Relaxed structures from a DFT study of the gas-phase silylation TaF5 + SiH2Cl2 → Ta(SiHCl2)F4 + HF

They can include metastable forms and fragments. Learned potentials proposed many of the starting structures.

The reactants' complex (2 Cl, 5 F, 2 H, 1 Si and 1 Ta atoms, singlet), relaxed in ωB97X-D3(BJ):
11
pbc="F F F"
Ta -1.295 -0.402 0.962
F 0.496 -1.038 0.921
F -2.748 0.706 0.563
F -1.536 -1.282 -0.684
F -0.748 0.819 2.279
F -2.083 -1.655 2.058
Cl -0.099 1.427 -0.672
Si 1.673 0.402 -1.151
H 1.29 -0.92 -1.654
H 2.543 0.45 0.028
Cl 2.507 1.494 -2.649
